Relaxed structures: R-3m Al4C3(0001) on P63/mmc CaIn2P2(0001)

4 cells of Al4C3(0001) on 3 of CaIn2P2(0001), with [11-20] along [1-100]; the film is strained by +4.9% and +4.9% in the plane and −1.2% along its normal. The learned potential PET-MAD placed the film on the substrate, for up to three pairs of terminations. DFT then relaxed up to 6 Å on each side of the interface, with the rest of the substrate held and the rest of the film rigid, and the same atoms of each slab alone.

The interface (48 Al, 36 C, 9 Ca, 18 In and 18 P atoms), relaxed in r2SCAN+rVV10:
129
Lattice="0 6.9899 0 -6.0534 -3.4949 0 0 0 64" pbc="T T F"
In -4.036 -2.331 7.717
In -2.018 1.164 7.717
In 0 4.659 7.717
P -6.053 -1.163 8.973
P -2.017 -1.163 8.973
P -4.035 2.332 8.973
Ca -6.052 -3.492 10.701
Ca -4.034 0.003 10.701
Ca -2.016 3.498 10.701
P -4.036 -2.33 12.518
P -2.018 1.165 12.518
P 0 4.66 12.518
In -2.018 -1.165 13.695
In -4.036 2.33 13.695
In 0 2.33 13.695
In -2.018 -1.165 16.475
In -4.036 2.33 16.475
In 0 2.33 16.475
P -4.036 -2.33 17.652
P -2.018 1.165 17.652
P 0 4.66 17.652
Ca -4.036 0 19.441
Ca 0 0 19.441
Ca -2.018 3.495 19.441
P -2.018 -1.165 21.229
P -4.036 2.33 21.229
P 0 2.33 21.229
In -4.036 -2.33 22.406
In -2.018 1.165 22.406
In 0 4.66 22.406
In -4.036 -2.33 25.186
In -2.018 1.165 25.186
In 0 4.66 25.186
P -2.018 -1.165 26.363
P -4.036 2.33 26.363
P 0 2.33 26.363
Ca -4.022 0.009 28.135
Ca -2.03 3.503 28.136
Ca 0 6.975 28.135
P -4.079 -2.276 29.928
P -1.948 1.177 29.934
P -0.023 4.598 29.936
In -4.033 2.333 30.985
In -2.02 -1.164 31.15
In -6.05 -1.163 31.205
Al -4.023 2.345 33.602
Al -3.917 -1.157 33.703
C -6.04 -1.15 33.703
Al -1.054 0.512 33.71
Al -1.042 4.186 33.704
C -3.022 0.601 33.974
C -6.034 2.351 33.973
C -3.013 4.082 33.973
Al -6.04 -1.149 35.753
Al -3.044 0.634 35.876
Al -5.995 2.349 35.876
Al -3.032 4.049 35.876
C -4.068 -1.151 36.818
C -0.974 0.634 36.818
C -0.975 4.053 36.818
C -4.024 2.344 36.874
Al -5.049 -2.866 37.813
Al -2.006 -1.151 37.793
Al -5.053 0.565 37.813
Al -1.968 2.341 37.813
C -5.033 -2.898 39.718
C -2.006 -1.151 39.718
C -5.033 0.596 39.718
C -2.006 2.344 39.718
Al -4.023 -1.151 40.032
Al -0.997 0.596 40.032
Al -4.023 2.344 40.032
Al -0.997 4.091 40.032
Al -5.032 -2.9 41.83
Al -2.006 -1.153 41.83
Al -5.032 0.595 41.83
Al -2.006 2.342 41.83
C -4.024 -1.153 42.142
C -0.997 0.594 42.142
C -4.024 2.342 42.142
C -0.997 4.089 42.142
Al -4.024 -1.152 44.053
Al -0.998 0.595 44.053
Al -4.024 2.343 44.053
Al -0.998 4.09 44.053
C -5.032 -2.9 45.027
C -2.006 -1.152 45.027
C -5.032 0.595 45.027
C -2.006 2.343 45.027
Al -6.041 -1.152 46.004
Al -3.014 0.595 46.004
Al -6.041 2.343 46.004
Al -3.014 4.09 46.004
C -6.042 -1.151 47.914
C -3.015 0.596 47.914
C -6.042 2.344 47.914
C -3.015 4.091 47.914
Al -5.032 -2.899 48.228
Al -2.005 -1.151 48.228
Al -5.032 0.596 48.228
Al -2.005 2.344 48.228
Al -6.041 -1.153 50.026
Al -3.015 0.595 50.026
Al -6.041 2.342 50.026
Al -3.015 4.09 50.026
C -5.032 -2.901 50.338
C -2.006 -1.153 50.338
C -5.032 0.594 50.338
C -2.006 2.342 50.338
Al -5.032 -2.904 52.248
Al -2.005 -1.156 52.248
Al -5.032 0.591 52.248
Al -2.005 2.339 52.248
C -6.041 -1.154 53.219
C -3.014 0.594 53.219
C -6.041 2.341 53.219
C -3.014 4.088 53.219
Al -4.021 -1.155 54.2
Al -0.994 0.592 54.2
Al -4.021 2.34 54.2
Al -0.994 4.087 54.2
C -4.025 -1.154 56.142
C -0.998 0.594 56.142
C -4.025 2.341 56.142
C -0.998 4.089 56.142
Al -6.043 -1.154 56.316
Al -3.016 0.594 56.316
Al -6.043 2.341 56.316
Al -3.016 4.089 56.316

The strained slab of R-3m Al4C3(0001) alone (48 Al and 36 C atoms), relaxed in r2SCAN+rVV10:
84
Lattice="0 6.9899 0 -6.0534 -3.4949 0 0 0 35.84" pbc="T T F"
Al -4.022 -1.146 6.63
Al -0.996 0.601 6.63
Al -4.022 2.349 6.63
Al -0.996 4.096 6.63
C -6.04 -1.146 6.798
C -3.014 0.601 6.798
C -6.04 2.349 6.798
C -3.014 4.096 6.798
Al -6.04 -1.146 8.735
Al -3.013 0.602 8.735
Al -6.04 2.349 8.735
Al -3.013 4.097 8.735
C -4.023 -1.145 9.724
C -0.996 0.602 9.724
C -4.023 2.35 9.724
C -0.996 4.097 9.724
Al -5.031 -2.893 10.701
Al -2.005 -1.145 10.701
Al -5.031 0.602 10.701
Al -2.005 2.35 10.701
C -5.032 -2.891 12.61
C -2.005 -1.143 12.61
C -5.032 0.604 12.61
C -2.005 2.351 12.61
Al -4.022 -1.144 12.924
Al -0.996 0.604 12.924
Al -4.022 2.351 12.924
Al -0.996 4.099 12.924
Al -5.032 -2.893 14.721
Al -2.005 -1.145 14.721
Al -5.032 0.602 14.721
Al -2.005 2.35 14.721
C -4.023 -1.146 15.033
C -0.996 0.602 15.033
C -4.023 2.349 15.033
C -0.996 4.097 15.033
Al -4.024 -1.145 16.944
Al -0.997 0.603 16.944
Al -4.024 2.35 16.944
Al -0.997 4.098 16.944
C -5.032 -2.892 17.919
C -2.005 -1.145 17.919
C -5.032 0.603 17.919
C -2.005 2.35 17.919
Al -6.04 -1.145 18.895
Al -3.013 0.603 18.895
Al -6.04 2.35 18.895
Al -3.013 4.098 18.895
C -6.041 -1.143 20.806
C -3.014 0.604 20.806
C -6.041 2.351 20.806
C -3.014 4.099 20.806
Al -5.031 -2.891 21.12
Al -2.005 -1.144 21.12
Al -5.031 0.604 21.12
Al -2.005 2.351 21.12
Al -6.041 -1.145 22.917
Al -3.014 0.602 22.917
Al -6.041 2.35 22.917
Al -3.014 4.097 22.917
C -5.032 -2.893 23.229
C -2.005 -1.146 23.229
C -5.032 0.602 23.229
C -2.005 2.349 23.229
Al -5.031 -2.896 25.139
Al -2.004 -1.149 25.139
Al -5.031 0.598 25.139
Al -2.004 2.346 25.139
C -6.04 -1.146 26.11
C -3.014 0.601 26.11
C -6.04 2.348 26.11
C -3.014 4.096 26.11
Al -4.02 -1.148 27.092
Al -0.993 0.6 27.092
Al -4.02 2.347 27.092
Al -0.993 4.095 27.092
C -4.024 -1.146 29.034
C -0.997 0.601 29.034
C -4.024 2.349 29.034
C -0.997 4.096 29.034
Al -6.042 -1.146 29.207
Al -3.015 0.601 29.207
Al -6.042 2.349 29.207
Al -3.015 4.096 29.207
